Relaxed structures: amorphous Sb60S23Te17

A learned potential made each cell by melting and quenching, and DFT then relaxed it at 0 K.

A cell of the glass, with its volume free (23 S, 60 Sb and 17 Te atoms), relaxed in r2SCAN+rVV10:
100
Lattice="14.6115 0 0 0 14.6115 0 0 0 14.6115" pbc="T T T"
S 8.968 10.002 0.044
Sb 11.747 7.409 0.079
Te 0.714 9.385 0.201
Sb 5.588 5.211 0.312
Sb 5.207 0.882 0.543
Sb 2.534 14.496 0.836
Sb 4.029 7.979 0.936
Sb 12.844 1.943 1.006
Sb 2.133 4.142 1.011
Sb 8.148 6.211 1.078
Te 3.628 10.804 1.737
Sb 11.69 12.192 1.747
Sb 13.203 9.676 1.936
Sb 6.342 11.546 1.931
Sb 6.691 8.636 1.979
Sb 4.629 3.233 2.175
Sb 11.687 5.545 2.27
Te 9.123 0.064 2.48
Sb 13.584 14.244 2.564
S 14.015 6.058 2.818
Sb 0.257 3.769 3.14
Sb 8.654 2.766 3.219
Te 3.432 6.568 3.338
Te 10.528 7.672 3.705
Sb 2.618 13.431 3.801
Sb 10.106 11.118 3.931
Te 14.358 11.246 4.23
S 1.404 0.943 4.302
Sb 1.885 9.042 4.314
Sb 5.243 0.005 4.421
Sb 7.242 5.583 4.625
Sb 6.038 8.189 4.735
Sb 11.182 3.097 4.794
Te 6.419 11.967 4.765
Sb 12.231 0.376 4.998
Sb 9.59 13.705 5.105
Sb 3.762 2.809 5.437
Sb 1.566 4.741 5.566
S 0.365 7.773 5.747
Sb 12.227 10.078 5.711
Sb 7.725 1.961 5.877
Sb 9.455 6.614 6.295
Sb 8.234 9.237 6.373
S 2.618 12.654 6.36
Sb 3.605 10.088 6.51
Sb 0.312 0.546 6.552
Sb 13.921 3.31 6.794
Sb 6.01 4.182 6.773
S 9.808 2.982 6.891
S 12.524 12.063 7.196
Sb 4.581 13.919 7.2
Te 4.402 7.261 7.341
Te 12.636 6.171 7.573
Te 3.044 1.622 7.939
S 9.026 12.245 8.024
Sb 0.333 8.179 8.224
S 2.048 10.06 8.415
Sb 2.226 6.01 8.648
S 11.043 9.13 8.609
S 5.661 11.141 8.822
Sb 6.652 8.669 8.913
Sb 10.027 0.64 8.991
S 13.313 0.054 9.12
Sb 0.584 12.837 9.09
Sb 11.12 11.539 9.158
Te 7.216 1.088 9.267
Te 8.564 6.168 9.344
Sb 0.205 3.723 9.709
Sb 7.66 12.892 10.083
Sb 12.747 5.664 10.311
S 5.175 5.005 10.629
Sb 10.89 2.825 10.666
Sb 10.116 8.093 10.704
Sb 4.149 10.941 10.818
S 14.408 11.225 10.779
S 8.366 9.986 10.886
Te 2.295 14.226 10.951
Sb 13.491 1.555 11.123
S 9.831 13.821 11.101
S 4.87 8.703 11.419
Sb 3.049 5.986 11.46
Te 14.279 7.773 11.485
S 1.826 3.852 11.599
Sb 12.991 12.778 12.056
Sb 6.413 3.897 12.425
Te 4.362 1.96 12.725
S 11.674 10.845 12.795
Te 5.817 12.356 12.784
Te 8.049 6.696 12.865
Sb 9.64 1.569 13.02
Sb 10.928 5.143 12.962
Sb 6.946 9.546 12.966
S 13.233 4.206 13.182
Sb 2.117 12.526 13.321
S 11.655 0.448 13.949
Sb 14.412 6.501 14.042
Sb 9.93 12.092 13.998
S 14.419 13.02 14.07
Sb 0.85 1.897 14.223
S 9.765 3.603 14.518

A cell of the glass, with its volume free (23 S, 60 Sb and 17 Te atoms), relaxed in r2SCAN+rVV10:
100
Lattice="14.7014 0 0 0 14.7014 0 0 0 14.7014" pbc="T T T"
Sb 9.413 2.598 0.089
Sb 0.495 9.172 0.163
S 3.491 11.405 0.305
Sb 2.673 1.671 0.46
Sb 11.598 7.921 0.671
Sb 4.945 13.343 0.881
Te 4.963 3.132 1.24
S 0.676 4.601 1.376
Sb 1.236 11.748 1.375
Sb 9.025 9.033 1.467
Sb 12.873 4.416 1.613
Sb 5.312 8.918 1.777
Sb 2.788 7.42 1.931
S 12.742 11.777 1.898
Sb 10.948 14.388 1.869
S 10.19 2.049 2.331
Sb 13.781 0.274 2.368
Sb 7.724 4.997 2.363
Te 2.862 14.596 2.763
S 7.05 0.465 2.942
S 10.03 5.558 2.868
Te 13.339 8.256 2.865
S 7.271 11.519 3.321
Sb 1.352 3.583 3.601
Sb 4.131 5.557 3.72
Sb 6.441 7.2 3.776
Sb 11.226 10.83 3.821
Sb 4.836 10.96 3.847
Sb 5.461 2.084 3.901
Sb 13.295 2.661 3.85
Te 1.583 10.431 3.864
S 7.191 3.754 4.533
Sb 9.689 7.558 4.63
Sb 10.493 13.519 4.569
S 13.813 13.869 4.599
Sb 7.583 13.518 4.683
Sb 12.412 6.683 5.036
S 0.762 5.405 5.171
Sb 1.424 13.228 5.281
Sb 13.55 11.146 5.749
Sb 2.687 6.846 5.837
Te 5.243 9.358 6.165
Te 1.591 1.473 6.258
Te 9.356 10.061 6.35
Te 10.867 1.635 6.4
Sb 9.087 5.397 6.47
Sb 4.399 13.34 6.532
Te 13.617 8.447 6.888
Sb 12.734 3.617 7.321
Sb 3.116 10.855 7.391
S 7.12 6.502 7.471
S 12.332 12.166 7.718
Sb 6.651 12.269 7.946
Sb 5.267 3.013 8.072
Sb 3.719 5.46 8.214
S 10.548 6.334 8.326
Sb 13.984 1.217 8.419
Sb 3.221 0.981 8.517
Sb 1.04 4.473 8.506
Sb 11.215 10.103 8.472
Sb 10.268 0.43 8.927
Sb 8.854 2.9 8.994
S 6.981 14.534 8.952
Sb 8.51 7.594 9.196
Te 1.267 12.961 9.471
Sb 11.348 4.075 9.822
Sb 1.975 8.333 9.757
S 5.744 8.86 9.816
Sb 4.721 11.112 9.801
Sb 14.54 6.525 10.18
S 12.092 1.461 10.284
Sb 1.229 2.312 10.318
Te 9.709 11.777 10.368
S 7.782 5.836 10.768
Sb 13.447 12.947 10.8
Sb 5.394 0.019 10.891
Sb 4.31 7.133 10.944
Sb 5.581 2.919 10.996
Te 13.598 10.153 10.983
S 8.044 2.622 11.38
Te 11.079 7.893 11.755
Sb 2.514 12.588 12.031
Sb 8.831 9.68 12.07
Sb 1.485 9.817 12.183
Sb 7.986 14.513 12.259
S 13.335 4.111 12.457
Sb 9.491 5.705 12.539
Te 2.679 4.555 12.689
Sb 0.224 5.899 12.999
S 4.02 8.463 13.099
Te 0.124 13.573 13.243
Te 6.745 12.023 13.363
S 11.206 1.436 13.539
S 4.044 0.12 13.763
Sb 13.342 2.407 14.268
Sb 4.238 6.314 14.397
Te 7.772 7.152 14.353
Sb 9.371 11.309 14.37
S 7.845 0.675 14.546
Sb 12.629 10.498 14.462

A cell of the glass, with its volume free (23 S, 60 Sb and 17 Te atoms), relaxed in r2SCAN+rVV10:
100
Lattice="14.6155 0 0 0 14.6155 0 0 0 14.6155" pbc="T T T"
Sb 3.047 6.323 0.491
Sb 11.018 6.311 0.455
Sb 9.221 4.031 0.57
Sb 0.365 7.359 0.599
S 3.301 13.193 0.579
Sb 9.084 14.609 0.649
Sb 13.52 4.859 0.713
Sb 11.511 10.766 0.653
Sb 4.359 8.895 0.771
Te 8.993 9.476 1.16
Sb 5.75 0.963 1.335
Te 11.286 1.979 1.572
S 6.126 7.349 1.727
S 11.365 13.001 1.739
Sb 6.672 11.126 1.836
Te 0.289 10.983 1.887
S 0.17 0.535 1.955
S 5.597 3.428 1.953
Sb 1.545 2.568 2.377
Sb 2.064 13.083 2.708
S 2.892 6.127 2.988
S 12.57 8.254 2.951
Sb 11.097 6.225 3.338
Sb 2.841 9.433 3.323
S 3.304 1.194 3.535
S 8.541 4.802 3.456
S 3.885 11.633 3.642
Sb 8.344 2.441 3.774
Sb 5.242 6.456 3.803
Te 7.541 12.962 3.821
Sb 8.854 7.917 4.118
Sb 4.64 3.246 4.202
Sb 11.113 12.795 4.226
S 0.466 3.199 4.516
Sb 12.612 0.663 4.588
Sb 13.759 11.549 4.654
S 4.904 8.717 4.753
Sb 12.511 9.055 5.241
S 10.088 9.723 5.217
S 6.516 2.219 5.416
Sb 10.574 2.298 5.764
Sb 0.582 7.182 5.913
Sb 7.267 10.928 5.923
Sb 1.66 9.93 6.35
Sb 4.53 14.041 6.252
Sb 1.797 2.326 6.414
Sb 1.602 13.923 6.381
Te 8.142 6.375 6.5
Sb 12.144 4.596 6.599
Te 2.91 5.882 6.892
Te 8.718 12.958 7.282
Sb 13.173 0.091 7.422
Sb 4.026 8.561 7.405
Te 12.549 11.571 7.543
Te 5.015 11.626 7.649
Sb 14.017 2.849 8.014
S 14 7.111 8.083
S 4.592 0.995 8.203
Sb 7.537 8.542 8.179
Sb 10.47 0.87 8.273
Te 8.026 3.357 8.504
Sb 0.235 10.553 8.869
Te 10.28 8.981 9.011
Sb 10.591 4.739 9.126
Sb 1.847 12.938 9.14
Sb 0.641 5.434 9.425
Sb 9.664 11.794 9.693
S 11.51 2.514 9.799
S 2.864 8.752 9.851
Sb 5.944 14.467 9.907
Te 4.659 4.829 9.987
S 7.426 11.095 10.419
Sb 2.124 1.81 10.47
Sb 7.372 6.815 10.588
Sb 14.546 14.518 10.617
Sb 7.516 2.065 10.954
Te 12.978 5.872 11.074
Sb 2.758 6.556 11.237
Sb 4.107 10.485 11.206
S 8.885 14.473 11.198
Sb 9.818 7.928 11.66
Sb 12.855 11.526 11.712
Sb 3.702 14.375 11.795
Sb 5.484 3.686 12.466
Sb 0.507 8.339 12.514
Sb 5.65 8.345 12.463
Te 10.132 3.295 12.58
Te 1.737 3.646 12.646
S 12.849 9.297 12.719
Sb 8.039 10.101 12.654
Sb 10.634 0.388 12.836
Sb 13.463 3.466 12.785
S 10.811 11.925 13.122
Sb 0.38 12.958 13.112
Sb 2.161 10.582 13.391
Te 7.279 5.61 13.458
Te 6.803 12.767 14.214
S 7.408 1.64 14.264
Sb 3.332 0.934 14.41
Sb 13.448 0.813 14.533

A cell of the glass, with its volume free (23 S, 60 Sb and 17 Te atoms), relaxed in r2SCAN+rVV10:
100
Lattice="14.5812 0 0 0 14.5812 0 0 0 14.5812" pbc="T T T"
Te 14.162 7.374 0.068
S 3.411 13.862 0.191
Sb 1.634 9.358 0.274
Sb 4.474 2.05 0.406
Sb 0.828 14.033 0.52
S 5.087 4.501 1.101
Te 8.584 2.36 1.23
Sb 12.22 13.978 1.344
Te 6.836 13.218 1.498
S 2.373 2.41 1.645
Sb 12.632 11.099 1.736
Sb 3.53 7.763 1.83
Sb 4.173 12.348 2.058
Sb 10.604 6.482 2.189
Sb 11.65 3.112 2.541
Te 0.767 11.094 2.536
S 1.983 5.991 2.673
Sb 8.085 5.19 2.885
Sb 3.572 4.094 3.047
Sb 6.201 1.067 3.061
S 13.863 4.017 3.284
Te 6.888 7.792 3.344
Sb 9.51 9.072 3.342
Sb 11.997 0.514 3.955
S 11.901 11.049 4.086
Te 3.843 14.357 4.115
Te 0.283 0.108 4.227
Sb 8.799 0.09 4.169
Te 13.745 7.624 4.224
S 3.174 9.926 4.569
Sb 5.586 10.698 4.629
Sb 11.073 5.958 4.954
S 8.923 4.562 5.11
Te 8.611 12.074 5.288
Sb 13.805 10.144 5.457
Sb 12.937 3.807 5.565
S 2.319 2.952 5.692
Sb 3.505 7.838 5.87
Te 5.687 4.91 6.008
Sb 5.935 2.079 6.09
Sb 9.697 8.218 6.118
Sb 5.182 12.855 6.544
Sb 8.772 1.796 6.602
Sb 14.579 6.11 6.579
Sb 0.545 1.501 6.689
Sb 6.212 8.762 6.697
Sb 2.357 12.412 6.889
Te 11.97 13.625 7.343
Sb 3.184 4.523 7.423
Sb 11.789 9.637 7.503
Te 1.608 8.55 7.776
S 2.098 0.047 7.993
Sb 9.462 12.412 7.976
Sb 12.321 6.911 8.227
S 8.433 0.039 8.384
Sb 7.603 5.659 8.436
S 11.51 3.199 8.558
Te 6.068 10.941 8.619
S 0.512 4.168 8.692
Sb 4.74 2.255 8.785
Sb 11.359 0.837 9.428
Sb 2.863 10.97 9.372
Te 14.519 11.215 9.526
S 13.82 1.115 9.823
Sb 7.304 3.111 9.762
Sb 5.488 14.13 9.779
Sb 5.278 6.458 9.975
Sb 13.354 3.543 10.282
Sb 1.597 6.263 10.315
Te 9.681 5.723 10.564
Sb 9.161 8.532 10.698
Sb 13.375 6.923 10.89
Sb 3.28 13.202 11.228
Sb 6.347 8.754 11.303
S 9.766 13.296 11.382
Sb 0.058 13.702 11.604
Sb 14.207 9.559 11.783
S 11.81 10.428 11.808
Sb 8.097 11.485 11.795
S 1.442 4.318 12.011
Sb 5.989 4.51 11.989
Sb 3.849 2.506 12.075
Te 2.752 8.367 12.051
Te 6.417 0.888 12.202
Sb 11.885 12.779 12.649
S 11.128 1.434 13.008
Sb 5.555 12.649 13.074
S 0.666 1.017 13.214
Sb 9.192 4.499 13.216
Sb 10.394 8.378 13.308
S 11.637 4.904 13.578
S 0.292 12.108 13.627
Sb 3.785 6.277 13.935
S 8.627 6.637 14.282
Sb 6.438 8.694 14.262
Sb 12.704 2.837 14.355
S 4.685 10.496 14.356
Sb 8.759 10.478 14.449
Sb 9.687 0.097 14.543
Sb 1.2 5.017 14.494

A cell of the glass, with its volume free (23 S, 60 Sb and 17 Te atoms), relaxed in r2SCAN+rVV10:
100
Lattice="14.6384 0 0 0 14.6384 0 0 0 14.6384" pbc="T T T"
Te 11.21 10.949 0.147
Sb 4.302 10.135 0.308
S 8.57 4.427 0.883
Sb 11.394 13.692 1.035
Sb 4.024 14.38 0.972
Sb 6.87 2.678 1.171
Sb 7.185 6.443 1.417
Sb 7.92 10.912 1.491
S 12.044 7.023 1.59
Sb 1.829 9.352 1.651
S 1.412 5.396 1.886
Sb 0.578 1.48 1.961
Sb 3.338 6.892 2.21
S 5.505 11.371 2.157
S 11.077 1.908 2.321
Sb 8.581 13.648 2.29
Sb 1.771 13.596 2.669
S 13.435 10.172 2.847
Sb 11.304 8.955 2.872
S 5.769 5.269 3.197
S 12.515 13.294 3.24
Sb 11.158 5.28 3.321
S 8.711 6.982 3.597
Sb 12.986 1.12 3.741
S 13.509 4.194 3.795
Sb 6.008 14.112 3.794
S 2.208 10.312 3.908
Sb 7.053 2.122 4.014
Sb 9.798 1.217 4.383
Sb 5.903 9.261 4.493
Sb 14.52 6.951 4.566
S 2.802 6.908 4.69
Te 8.416 10.592 4.926
Sb 0.029 9.83 4.976
Sb 7.302 5.642 5.122
Sb 2.781 4.446 5.172
Te 11.671 7.339 5.307
Sb 2.854 14.043 5.35
Sb 11.708 12.181 5.534
S 1.565 1.512 5.655
Te 10.332 3.712 6.019
Sb 13.132 3.452 6.122
Sb 7.195 12.867 6.155
S 6.173 7.537 6.32
Te 4.855 11.169 6.31
S 13.545 13.704 6.307
S 4.833 4.241 6.535
S 10.154 13.561 6.625
Sb 4.896 1.731 6.776
Sb 0.914 12.348 6.842
Sb 14.139 6.015 7.25
S 1.714 4.846 7.408
Te 2.366 9.083 7.526
Te 7.539 1.957 7.74
Sb 1.114 1.963 8.164
Sb 7.273 9.469 8.338
Te 12.561 10.135 8.424
S 4.475 13.583 8.371
Sb 3.907 7.09 8.983
Sb 9.358 7.543 9.12
Sb 12.52 13.601 9.123
S 11.95 1.376 9.23
Te 0.783 13.885 9.298
Sb 3.745 1.338 9.425
Sb 7.088 4.395 9.407
Sb 0.27 8.685 9.387
Te 8.216 11.998 9.456
Sb 8.582 0.666 10.315
Sb 5.572 12.708 10.397
Te 4.417 4.154 10.455
Sb 10.91 4.492 10.549
Sb 5.467 8.944 10.59
S 2.103 6.855 10.731
Sb 11.127 9.158 10.757
Sb 1.613 10.853 10.769
Te 0.54 3.316 11.053
Sb 7.443 6.919 11.244
S 6.329 0.284 11.283
Sb 12.546 2.28 11.524
Sb 13.036 7.007 11.496
Sb 8.529 3.248 11.628
S 12.642 13.28 11.664
Sb 13.813 11.136 12.279
Sb 1.71 1 12.354
Sb 9.858 11.908 12.371
Sb 2.388 8.628 12.476
Te 9.829 0.216 13.137
Sb 5.37 3.314 13.131
Sb 11.104 5.686 13.227
Te 9.073 7.826 13.348
Te 7.241 11.352 13.346
Sb 3.18 12.462 13.537
Sb 14.493 8.012 13.794
Te 5.041 5.974 13.93
Sb 1.017 5.248 14.086
Sb 14.071 0.253 14.224
Sb 3.005 2.338 14.514
Sb 7.357 0.036 14.559
Te 13.301 3.821 14.561
Sb 0.504 12.178 14.632

A cell of the glass, with its volume free (23 S, 60 Sb and 17 Te atoms), relaxed in r2SCAN+rVV10:
100
Lattice="14.6413 0 0 0 14.6413 0 0 0 14.6413" pbc="T T T"
Te 7 11.786 0.239
Te 8.751 5.946 0.338
Sb 9.305 13.211 0.259
Sb 2.083 13.095 0.46
S 12.487 11.324 0.571
Sb 7.477 8.431 0.667
S 5.759 0.328 0.802
Sb 14.107 5.429 1.118
Sb 4.345 2.296 1.225
Sb 10.428 10.185 1.406
Te 12.381 0.052 1.744
Sb 4.841 7.469 1.684
Sb 0.936 3.038 1.828
Sb 0.881 9.448 1.838
S 11.69 8.131 2.049
Sb 3.355 11.007 2
Te 8.652 2.404 2.209
S 2.786 0.701 2.448
Sb 1.833 6.815 2.447
Sb 11.944 4.442 2.789
Sb 9.282 14.291 2.984
Sb 5.555 5.144 3.331
Sb 13.376 1.991 3.443
S 8.227 8.197 3.516
Sb 8.384 5.69 3.591
Sb 13.33 11.817 3.731
S 10.467 11.127 3.827
S 1.17 12.368 3.989
Sb 6.531 13.575 3.986
Sb 6.219 1.795 4.075
Sb 6.097 9.173 4.328
Sb 3.29 1.189 4.85
S 2.406 3.533 4.908
Sb 11.183 9.132 5.142
S 13.543 9.69 5.093
Te 12.888 5.638 5.158
Sb 0.487 14.321 5.368
Te 2.325 7.481 5.537
Te 10.372 1.998 5.557
S 12.842 13.365 5.617
Sb 5.115 6.743 5.703
Sb 3.116 10.184 5.939
Te 8.562 5.875 6.504
Te 7.314 10.521 6.464
Sb 7.743 2.186 6.56
S 3.866 13.142 6.597
Sb 7.639 13.923 6.657
S 13.826 1.889 6.772
Sb 10.99 4.432 6.915
Sb 1.071 3.65 6.99
S 1.266 10.765 7.428
Sb 1.693 13.176 7.77
Sb 14.101 7.869 7.935
Sb 10.424 10.292 7.859
S 2.252 1.631 7.977
Sb 4.636 2.262 8.105
Sb 10.566 13.218 8.171
Sb 5.012 10.191 8.316
Sb 5.36 14.046 8.453
Te 3.108 5.507 8.659
Sb 6.493 7.714 8.755
Sb 13.07 1.789 9.093
Sb 13.462 5.254 9.144
Sb 13.198 13.488 9.429
Te 12.766 9.797 9.472
Sb 8.716 2.969 9.818
Te 9.607 6.426 9.782
Sb 1.049 6.837 10.139
S 6.972 11.425 10.077
Sb 8.549 9.263 10.207
S 4.769 2.385 10.545
Sb 0.788 1.737 10.785
Te 3.283 9.445 10.793
Te 7.718 0.502 10.87
Sb 9.532 12.929 10.909
Sb 1.444 11.682 10.963
Sb 2.854 3.816 11.129
S 2.959 13.517 11.075
Sb 5.428 6.368 11.17
Sb 11.744 5.673 11.393
Sb 11.093 2.827 11.537
Sb 7.819 4.787 11.958
Te 12.086 13.916 11.974
Sb 5.513 10.945 12.127
Sb 6.887 8.444 12.492
Te 14.214 3.514 12.743
Sb 12.592 10.317 12.957
S 13.81 8.187 13.327
S 10.47 9.027 13.314
Sb 2.909 1.771 13.438
S 6.394 3.217 13.429
S 0.955 11.467 13.426
Sb 4.331 13.904 13.377
Sb 1.867 8.892 13.799
S 10.275 2.848 13.86
Sb 8.05 1.536 14.164
Sb 0.165 1.246 14.347
Te 3.247 6.132 14.361
Sb 11.675 7.074 14.43
S 4.162 9.858 14.566
